Relaxed structures from a DFT study of one impact of a neutral 15 eV Ar atom on bare Cu(111); incident along the normal, on a line that passes 0.71 Å from Cu at the top and 1.90 Å from Cu at the top

They can include metastable forms, forms that only their symmetry keeps from distorting, and reference structures, such as a clean host or a free molecule. Many lattices were held, and may come from another functional. Learned potentials proposed many of the starting structures, and made any amorphous part.

A slab (155 Cu atoms), relaxed in r2SCAN with the first 31 atoms held:
155
Lattice="13.0813 5.035 0 -10.9011 8.8113 0 0 0 22.2" pbc="T T F"
Cu 0.727 1.259 2
Cu -1.453 2.518 2
Cu 2.907 2.518 2
Cu -3.634 3.776 2
Cu 0.727 3.776 2
Cu 5.087 3.776 2
Cu 9.448 3.776 2
Cu -5.814 5.035 2
Cu -1.454 5.035 2
Cu 2.907 5.035 2
Cu 7.267 5.035 2
Cu 11.628 5.035 2
Cu -3.634 6.294 2
Cu 0.727 6.294 2
Cu 5.087 6.294 2
Cu 9.448 6.294 2
Cu -5.814 7.552 2
Cu -1.454 7.552 2
Cu 2.907 7.552 2
Cu 7.267 7.553 2
Cu -7.994 8.811 2
Cu -3.634 8.811 2
Cu 0.727 8.811 2
Cu 5.087 8.811 2
Cu -5.814 10.07 2
Cu -1.453 10.07 2
Cu 2.907 10.07 2
Cu -3.634 11.329 2
Cu 0.727 11.329 2
Cu 5.087 11.329 2
Cu 2.907 12.587 2
Cu -0.731 1.258 4.08
Cu -2.913 2.515 4.08
Cu 1.45 2.513 4.081
Cu 5.82 2.518 4.08
Cu -0.727 3.779 4.08
Cu 3.634 3.774 4.079
Cu 7.991 3.776 4.08
Cu -2.905 5.028 4.08
Cu 1.455 5.034 4.08
Cu 5.807 5.03 4.08
Cu 10.177 5.032 4.08
Cu -5.086 6.293 4.079
Cu -0.733 6.294 4.08
Cu 3.633 6.297 4.08
Cu 7.991 6.291 4.079
Cu -7.264 7.546 4.08
Cu 1.45 7.543 4.08
Cu 5.818 7.548 4.08
Cu -2.909 7.55 4.079
Cu -9.448 8.81 4.08
Cu -5.094 8.811 4.08
Cu -0.725 8.814 4.079
Cu 3.631 8.808 4.079
Cu 7.988 8.814 4.08
Cu -7.267 10.068 4.08
Cu -2.907 10.063 4.079
Cu 1.452 10.065 4.08
Cu 5.81 10.063 4.08
Cu -0.735 11.325 4.079
Cu 3.632 11.33 4.08
Cu 1.451 12.579 4.08
Cu 2.18 1.253 6.158
Cu -0.002 2.516 6.158
Cu 4.355 2.513 6.156
Cu -2.187 3.777 6.157
Cu 2.18 3.778 6.158
Cu 6.539 3.772 6.156
Cu -4.365 5.031 6.158
Cu -0.001 5.028 6.156
Cu 4.365 5.033 6.158
Cu 8.712 5.03 6.157
Cu -6.546 6.294 6.157
Cu -2.18 6.295 6.156
Cu 2.178 6.292 6.157
Cu 6.537 6.295 6.158
Cu 10.898 6.291 6.157
Cu -8.723 7.544 6.158
Cu -4.359 7.544 6.156
Cu -0.001 7.55 6.159
Cu 4.356 7.544 6.157
Cu 8.723 7.548 6.157
Cu -6.538 8.809 6.157
Cu -2.188 8.809 6.156
Cu 2.179 8.814 6.157
Cu 6.539 8.807 6.156
Cu -4.361 10.068 6.159
Cu -0.003 10.06 6.156
Cu 4.362 10.063 6.158
Cu -2.177 11.329 6.157
Cu 2.174 11.324 6.157
Cu -0.005 12.584 6.159
Cu 2.179 13.844 6.156
Cu 0.725 1.257 8.232
Cu -1.455 2.513 8.234
Cu 2.912 2.515 8.233
Cu -3.634 3.777 8.232
Cu 0.724 3.775 8.232
Cu 5.085 3.778 8.233
Cu 9.443 3.771 8.232
Cu -5.811 5.028 8.233
Cu -1.454 5.034 8.233
Cu 2.902 5.028 8.234
Cu 7.271 5.032 8.234
Cu 11.622 5.029 8.232
Cu -3.641 6.294 8.233
Cu 0.727 6.298 8.232
Cu 5.086 6.292 8.232
Cu 9.44 6.295 8.234
Cu -5.814 7.548 8.233
Cu -1.455 7.545 8.233
Cu 2.909 7.548 8.234
Cu 7.262 7.547 8.234
Cu -7.999 8.809 8.234
Cu -3.63 8.81 8.232
Cu 0.723 8.808 8.232
Cu 5.083 8.813 8.234
Cu -5.813 10.064 8.232
Cu -1.456 10.066 8.234
Cu 2.903 10.06 8.234
Cu -3.642 11.324 8.233
Cu 0.726 11.328 8.233
Cu 5.089 11.323 8.232
Cu 2.907 12.581 8.232
Cu -0.733 1.255 10.31
Cu -2.916 2.512 10.311
Cu 1.45 2.512 10.308
Cu 5.817 2.515 10.31
Cu -0.729 3.777 10.31
Cu 3.633 3.772 10.311
Cu 7.99 3.772 10.312
Cu -2.907 5.027 10.311
Cu 1.454 5.033 10.311
Cu 5.807 5.029 10.312
Cu 10.174 5.031 10.309
Cu -5.088 6.29 10.311
Cu -0.733 6.293 10.311
Cu 3.632 6.294 10.312
Cu 7.989 6.288 10.311
Cu -7.265 7.543 10.311
Cu -2.91 7.548 10.312
Cu 1.45 7.543 10.311
Cu 5.816 7.547 10.312
Cu -9.451 8.806 10.309
Cu -5.093 8.808 10.31
Cu -0.727 8.811 10.31
Cu 3.629 8.806 10.311
Cu 7.988 8.81 10.312
Cu -7.267 10.065 10.31
Cu -2.908 10.061 10.311
Cu 1.45 10.064 10.312
Cu 5.809 10.06 10.312
Cu -0.736 11.323 10.31
Cu 3.632 11.326 10.31
Cu 1.45 12.577 10.31
